Relaxed crystal structures

BaInAlTe4 (P4/nbm), relaxed in r2SCAN:
{"group": "P4/nbm", "origin": 2, "cell": {"a": 8.711, "c": 7.056}, "sites": [["Ba", "2a", 0.25, 0.25, 0], ["In", "2d", 0.75, 0.25, 0.5], ["Al", "2c", 0.75, 0.25, 0], ["Te", "8m", 0.0809, 0.9191, 0.233]]}

Sc3AlN2 (Cmcm), relaxed in r2SCAN:
{"group": "Cmcm", "cell": {"a": 3.205, "b": 23.81, "c": 4.458}, "sites": [["Sc", "4c", 0, 0.0829, 0.25], ["Sc", "4c", 0, 0.3452, 0.25], ["Sc", "4c", 0, 0.2159, 0.25], ["Al", "4c", 0, 0.4713, 0.25], ["N", "4c", 0, 0.6475, 0.25], ["N", "4c", 0, 0.784, 0.25]]}
